Relaxed structures from a DFT study of iPrOH adsorbed on 4H-SiC(0001), with one H on each top Si atom

They can include metastable forms and reference structures, such as a clean host or a free molecule. Learned potentials proposed many of the starting structures, and made any amorphous part.

A slab (C51H32OSi48), relaxed in r2SCAN+rVV10 with the first 36 atoms held:
132
Lattice="10.6518 0 0 -5.3259 9.2248 0 0 0 32" pbc="T T F"
H 0 0 5
H 5.326 0 5
H 2.663 1.537 5
H 7.989 1.537 5
H 0 3.075 5
H 5.326 3.075 5
H -2.663 4.612 5
H 2.663 4.612 5
H 0 6.15 5
H 5.326 6.15 5
H -2.663 7.687 5
H 2.663 7.687 5
C 0 0 6.098
C 5.326 0 6.098
C 2.663 1.537 6.098
C 7.989 1.537 6.098
C 0 3.075 6.098
C 5.326 3.075 6.098
C -2.663 4.612 6.098
C 2.663 4.612 6.098
C 0 6.15 6.098
C 5.326 6.15 6.098
C -2.663 7.687 6.098
C 2.663 7.687 6.098
Si 3.551 0 6.729
Si 8.877 0 6.729
Si 0.888 1.537 6.729
Si 6.213 1.537 6.729
Si -1.775 3.075 6.729
Si 3.551 3.075 6.729
Si 0.888 4.612 6.729
Si 6.213 4.612 6.729
Si -1.775 6.15 6.729
Si 3.551 6.15 6.729
Si -4.438 7.687 6.729
Si 0.888 7.687 6.729
C 3.551 0 8.617
C 8.877 0 8.617
C 0.888 1.537 8.617
C 6.214 1.537 8.617
C -1.775 3.075 8.617
C 3.551 3.075 8.617
C 0.888 4.612 8.617
C 6.214 4.612 8.617
C -1.775 6.15 8.617
C 3.551 6.15 8.617
C -4.438 7.687 8.617
C 0.888 7.687 8.617
Si 0 0 9.246
Si 5.326 0 9.246
Si 2.663 1.537 9.245
Si 7.989 1.537 9.245
Si 0 3.075 9.246
Si 5.326 3.075 9.246
Si -2.663 4.612 9.246
Si 2.663 4.612 9.246
Si 0 6.149 9.246
Si 5.326 6.15 9.246
Si -2.663 7.687 9.246
Si 2.663 7.687 9.246
C 0 0 11.129
C 5.326 0 11.129
C 2.663 1.538 11.129
C 7.989 1.537 11.129
C 0 3.075 11.13
C 5.326 3.075 11.129
C -2.663 4.612 11.13
C 2.664 4.612 11.129
C 0 6.149 11.13
C 5.326 6.15 11.13
C -2.663 7.687 11.129
C 2.663 7.688 11.129
Si 1.775 0 11.763
Si 7.102 0 11.764
Si -0.888 1.537 11.763
Si 4.438 1.538 11.764
Si 1.776 3.075 11.763
Si 7.101 3.075 11.764
Si -0.888 4.612 11.765
Si 4.439 4.612 11.765
Si 1.776 6.15 11.762
Si -3.551 6.15 11.765
Si -0.888 7.688 11.763
Si 4.439 7.687 11.765
C 1.775 0.001 13.654
C 7.101 0 13.657
C -0.888 1.537 13.654
C 4.439 1.537 13.657
C 1.777 3.075 13.654
C 7.101 3.075 13.654
C -0.887 4.612 13.661
C 4.438 4.612 13.658
C -3.551 6.15 13.657
C 1.776 6.15 13.654
C -0.888 7.688 13.654
C 4.439 7.687 13.657
Si 0 0 14.273
Si 5.326 -0.001 14.271
Si 2.663 1.537 14.272
Si 7.989 1.539 14.273
Si 0.002 3.072 14.27
Si 5.327 3.075 14.274
Si 2.663 4.612 14.273
Si 7.986 4.612 14.278
Si 0.001 6.152 14.266
Si 5.327 6.15 14.277
Si -2.665 7.689 14.273
Si 2.664 7.687 14.273
H 0.001 0.002 15.763
H 2.661 1.538 15.763
H 7.99 1.543 15.764
H 0.01 3.06 15.76
H 5.329 3.074 15.764
H 2.657 4.613 15.764
H 7.976 4.608 15.765
H 0.014 6.163 15.758
H 5.327 6.15 15.767
H -2.666 7.698 15.762
H 2.66 7.685 15.764
H -0.003 9.218 15.763
H -0.853 4.544 17.282
H -1.299 6.822 17.557
O -1.889 6.192 17.985
C -1.144 4.997 18.241
H 7.674 3.88 18.354
H 0.759 5.994 18.495
C -2.085 4.054 18.957
C 0.112 5.298 19.038
H -1.599 3.096 19.145
H 0.685 4.386 19.22
H -2.394 4.484 19.912
H -0.147 5.748 19.999

A slab (C51H32OSi48), relaxed in r2SCAN+rVV10 with the first 36 atoms held:
132
Lattice="10.6518 0 0 -5.3259 9.2248 0 0 0 32" pbc="T T F"
H 0 0 5
H 5.326 0 5
H 2.663 1.537 5
H 7.989 1.537 5
H 0 3.075 5
H 5.326 3.075 5
H -2.663 4.612 5
H 2.663 4.612 5
H 0 6.15 5
H 5.326 6.15 5
H -2.663 7.687 5
H 2.663 7.687 5
C 0 0 6.098
C 5.326 0 6.098
C 2.663 1.537 6.098
C 7.989 1.537 6.098
C 0 3.075 6.098
C 5.326 3.075 6.098
C -2.663 4.612 6.098
C 2.663 4.612 6.098
C 0 6.15 6.098
C 5.326 6.15 6.098
C -2.663 7.687 6.098
C 2.663 7.687 6.098
Si 3.551 0 6.729
Si 8.877 0 6.729
Si 0.888 1.537 6.729
Si 6.213 1.537 6.729
Si -1.775 3.075 6.729
Si 3.551 3.075 6.729
Si 0.888 4.612 6.729
Si 6.213 4.612 6.729
Si -1.775 6.15 6.729
Si 3.551 6.15 6.729
Si -4.438 7.687 6.729
Si 0.888 7.687 6.729
C 3.551 0 8.617
C 8.877 0 8.617
C 0.888 1.537 8.617
C 6.214 1.537 8.617
C -1.775 3.075 8.617
C 3.551 3.075 8.617
C 0.888 4.612 8.617
C 6.214 4.612 8.617
C -1.775 6.15 8.617
C 3.551 6.15 8.617
C -4.438 7.687 8.617
C 0.888 7.687 8.617
Si 0 0 9.246
Si 5.326 0 9.246
Si 2.663 1.537 9.246
Si 7.989 1.538 9.246
Si 0 3.075 9.246
Si 5.326 3.075 9.246
Si -2.663 4.612 9.246
Si 2.663 4.612 9.246
Si 0 6.149 9.246
Si 5.326 6.15 9.246
Si -2.663 7.687 9.245
Si 2.663 7.687 9.246
C 0 0 11.129
C 5.326 0 11.129
C 2.663 1.537 11.13
C 7.989 1.538 11.13
C 0.001 3.075 11.129
C 5.327 3.075 11.13
C -2.663 4.612 11.13
C 2.663 4.612 11.129
C 0.001 6.149 11.129
C 5.326 6.15 11.129
C -2.663 7.687 11.128
C 2.664 7.687 11.13
Si 1.776 0 11.764
Si 7.102 0 11.764
Si -0.887 1.537 11.764
Si 4.439 1.537 11.763
Si 1.775 3.075 11.765
Si 7.102 3.075 11.765
Si -0.887 4.612 11.764
Si 4.438 4.613 11.762
Si -3.55 6.15 11.763
Si 1.776 6.15 11.764
Si -0.888 7.686 11.762
Si 4.439 7.687 11.764
C 1.776 0 13.657
C 7.101 0 13.655
C -0.886 1.537 13.654
C 4.439 1.537 13.657
C 1.776 3.075 13.657
C 7.102 3.075 13.659
C -0.887 4.612 13.656
C 4.438 4.613 13.654
C 1.776 6.15 13.657
C -3.55 6.15 13.654
C -0.888 7.686 13.653
C 4.439 7.687 13.658
Si 0 0.001 14.274
Si 2.663 1.538 14.274
Si 7.992 1.536 14.277
Si -0.001 3.074 14.277
Si 5.326 3.076 14.266
Si -2.662 4.615 14.275
Si 2.663 4.612 14.272
Si 0 6.149 14.273
Si 5.327 6.149 14.27
Si -2.663 7.687 14.272
Si 2.663 7.688 14.274
Si 0 9.222 14.269
H 0 0.001 15.764
H 2.667 1.538 15.765
H 8.001 1.533 15.763
H -0.001 3.073 15.766
H 5.314 3.083 15.759
H -2.66 4.626 15.763
H 2.668 4.612 15.763
H 5.33 6.142 15.762
H 0 6.152 15.764
H -2.662 7.685 15.762
H 2.661 7.69 15.765
H -0.006 9.213 15.759
H 6.22 1.413 17.326
H 6.631 3.699 17.567
O 7.253 3.086 17.972
H 8.41 0.8 18.293
C 6.548 1.876 18.269
H 4.637 2.83 18.614
C 7.545 0.957 18.939
C 5.327 2.153 19.126
H 1.764 9.214 19.154
H 4.786 1.228 19.34
H 7.892 1.398 19.876
H 5.624 2.612 20.071

A slab (C51H32OSi48), relaxed in r2SCAN+rVV10 with the first 36 atoms held:
132
Lattice="10.6518 0 0 -5.3259 9.2248 0 0 0 32" pbc="T T F"
H 0 0 5
H 5.326 0 5
H 2.663 1.537 5
H 7.989 1.537 5
H 0 3.075 5
H 5.326 3.075 5
H -2.663 4.612 5
H 2.663 4.612 5
H 0 6.15 5
H 5.326 6.15 5
H -2.663 7.687 5
H 2.663 7.687 5
C 0 0 6.098
C 5.326 0 6.098
C 2.663 1.537 6.098
C 7.989 1.537 6.098
C 0 3.075 6.098
C 5.326 3.075 6.098
C -2.663 4.612 6.098
C 2.663 4.612 6.098
C 0 6.15 6.098
C 5.326 6.15 6.098
C -2.663 7.687 6.098
C 2.663 7.687 6.098
Si 3.551 0 6.729
Si 8.877 0 6.729
Si 0.888 1.537 6.729
Si 6.213 1.537 6.729
Si -1.775 3.075 6.729
Si 3.551 3.075 6.729
Si 0.888 4.612 6.729
Si 6.213 4.612 6.729
Si -1.775 6.15 6.729
Si 3.551 6.15 6.729
Si -4.438 7.687 6.729
Si 0.888 7.687 6.729
C 3.551 0 8.617
C 8.877 0 8.617
C 0.888 1.537 8.617
C 6.214 1.537 8.617
C -1.775 3.075 8.617
C 3.551 3.075 8.617
C 0.888 4.612 8.617
C 6.213 4.612 8.617
C -1.775 6.15 8.617
C 3.551 6.15 8.617
C -4.438 7.687 8.617
C 0.888 7.687 8.617
Si 0 0 9.246
Si 5.326 0 9.246
Si 2.663 1.537 9.246
Si 7.989 1.537 9.246
Si 0 3.075 9.246
Si 5.326 3.075 9.246
Si -2.663 4.612 9.246
Si 2.663 4.613 9.245
Si 0 6.15 9.246
Si 5.326 6.15 9.245
Si -2.663 7.688 9.246
Si 2.663 7.687 9.246
C 0 0 11.13
C 5.326 0 11.129
C 2.663 1.537 11.129
C 7.989 1.538 11.13
C 0 3.075 11.129
C 5.326 3.075 11.129
C -2.663 4.612 11.129
C 2.663 4.613 11.128
C 0 6.15 11.13
C 5.326 6.15 11.128
C -2.663 7.688 11.129
C 2.663 7.687 11.13
Si 1.775 0 11.764
Si 7.101 0 11.765
Si -0.888 1.538 11.764
Si 4.439 1.537 11.764
Si 1.776 3.075 11.762
Si 7.101 3.074 11.765
Si -0.887 4.612 11.763
Si 4.438 4.613 11.762
Si -3.551 6.151 11.761
Si 1.775 6.15 11.764
Si -0.887 7.688 11.765
Si 4.438 7.688 11.764
C 1.775 0 13.657
C 7.101 0 13.656
C -0.887 1.538 13.656
C 4.438 1.537 13.656
C 1.777 3.075 13.653
C 7.101 3.075 13.658
C -0.887 4.612 13.656
C 4.438 4.613 13.654
C 1.775 6.15 13.657
C -3.551 6.151 13.652
C -0.888 7.687 13.657
C 4.438 7.687 13.658
Si 0 0.001 14.274
Si 5.327 0 14.277
Si 2.664 1.538 14.273
Si 7.989 1.536 14.279
Si 0.003 3.074 14.269
Si 5.324 3.075 14.273
Si -2.664 4.614 14.264
Si 2.663 4.612 14.272
Si 0 6.15 14.274
Si 5.326 6.149 14.269
Si -2.663 7.687 14.272
Si 2.662 7.688 14.274
H -0.001 0.003 15.765
H 5.327 0 15.766
H 2.661 1.54 15.764
H 7.987 1.531 15.767
H 0.014 3.075 15.759
H 5.315 3.079 15.762
H -2.668 4.632 15.755
H 2.664 4.611 15.762
H -0.003 6.146 15.765
H 5.333 6.143 15.762
H -2.665 7.681 15.763
H 2.662 7.688 15.765
H -1.661 3.114 17.316
H 6.771 3.833 17.496
O 7.04 3.062 18.006
C 8.442 3.176 18.268
H -2.183 5.34 18.295
H 8.551 1.056 18.609
C -1.885 4.502 18.931
C 8.816 1.983 19.119
H -0.812 4.591 19.117
H -0.764 1.977 19.32
H -2.413 4.588 19.883
H 8.281 2.018 20.07

A slab (C51H32OSi48), relaxed in r2SCAN+rVV10 with the first 36 atoms held:
132
Lattice="10.6518 0 0 -5.3259 9.2248 0 0 0 32" pbc="T T F"
H 0 0 5
H 5.326 0 5
H 2.663 1.537 5
H 7.989 1.537 5
H 0 3.075 5
H 5.326 3.075 5
H -2.663 4.612 5
H 2.663 4.612 5
H 0 6.15 5
H 5.326 6.15 5
H -2.663 7.687 5
H 2.663 7.687 5
C 0 0 6.098
C 5.326 0 6.098
C 2.663 1.537 6.098
C 7.989 1.537 6.098
C 0 3.075 6.098
C 5.326 3.075 6.098
C -2.663 4.612 6.098
C 2.663 4.612 6.098
C 0 6.15 6.098
C 5.326 6.15 6.098
C -2.663 7.687 6.098
C 2.663 7.687 6.098
Si 3.551 0 6.729
Si 8.877 0 6.729
Si 0.888 1.537 6.729
Si 6.213 1.537 6.729
Si -1.775 3.075 6.729
Si 3.551 3.075 6.729
Si 0.888 4.612 6.729
Si 6.213 4.612 6.729
Si -1.775 6.15 6.729
Si 3.551 6.15 6.729
Si -4.438 7.687 6.729
Si 0.888 7.687 6.729
C 3.551 0 8.617
C 8.877 0 8.617
C 0.888 1.537 8.617
C 6.214 1.537 8.617
C -1.775 3.075 8.617
C 3.551 3.075 8.617
C 0.888 4.612 8.617
C 6.214 4.612 8.617
C -1.775 6.15 8.617
C 3.551 6.15 8.617
C -4.438 7.687 8.617
C 0.888 7.687 8.617
Si 0 0 9.246
Si 5.326 0 9.246
Si 2.663 1.537 9.246
Si 7.989 1.538 9.246
Si 0 3.075 9.246
Si 5.326 3.075 9.246
Si -2.663 4.612 9.246
Si 2.663 4.612 9.245
Si 0 6.15 9.245
Si 5.326 6.15 9.246
Si -2.663 7.687 9.246
Si 2.663 7.688 9.246
C 0 0 11.129
C 5.326 0 11.129
C 2.663 1.537 11.13
C 7.989 1.538 11.129
C 0 3.075 11.129
C 5.326 3.075 11.13
C -2.663 4.612 11.129
C 2.663 4.612 11.129
C 0 6.15 11.129
C 5.326 6.15 11.129
C -2.663 7.687 11.129
C 2.663 7.688 11.129
Si 1.775 0 11.765
Si 7.101 0 11.764
Si -0.888 1.537 11.764
Si 4.438 1.538 11.765
Si 1.775 3.075 11.764
Si 7.101 3.075 11.765
Si -0.888 4.612 11.762
Si 4.439 4.612 11.764
Si -3.551 6.15 11.764
Si 1.776 6.15 11.762
Si -0.888 7.688 11.762
Si 4.439 7.687 11.764
C 1.776 0 13.657
C 7.101 0 13.656
C 4.439 1.538 13.657
C 9.764 1.536 13.654
C 1.775 3.075 13.655
C 7.102 3.075 13.658
C -0.888 4.612 13.655
C 4.439 4.612 13.655
C -3.551 6.15 13.656
C 1.776 6.15 13.654
C -0.888 7.688 13.655
C 4.438 7.687 13.657
Si 0 0.001 14.274
Si 5.327 0 14.273
Si 2.663 1.538 14.274
Si 7.99 1.538 14.276
Si -0.001 3.073 14.274
Si 5.326 3.075 14.275
Si -2.663 4.613 14.275
Si 2.664 4.612 14.27
Si 0 6.15 14.259
Si 5.326 6.15 14.274
Si -2.663 7.687 14.273
Si 2.663 7.688 14.273
H -0.001 0.002 15.764
H 2.662 1.541 15.765
H 7.992 1.536 15.766
H -0.011 3.07 15.761
H 5.324 3.077 15.765
H -2.657 4.617 15.766
H 2.666 4.618 15.761
H 5.324 6.149 15.764
H 0.003 6.158 15.754
H -2.659 7.685 15.764
H 2.66 7.684 15.763
H 0 9.221 15.764
H -0.537 5.061 17.403
H 1.336 3.639 17.508
H 1.575 6.102 17.827
O -0.502 4.393 18.095
C 0.875 4.129 18.381
C 1.628 5.414 18.675
H 2.683 5.21 18.872
H 0.326 2.263 19.3
C 0.892 3.162 19.545
H 1.198 5.911 19.548
H 1.916 2.875 19.789
H 0.439 3.626 20.423
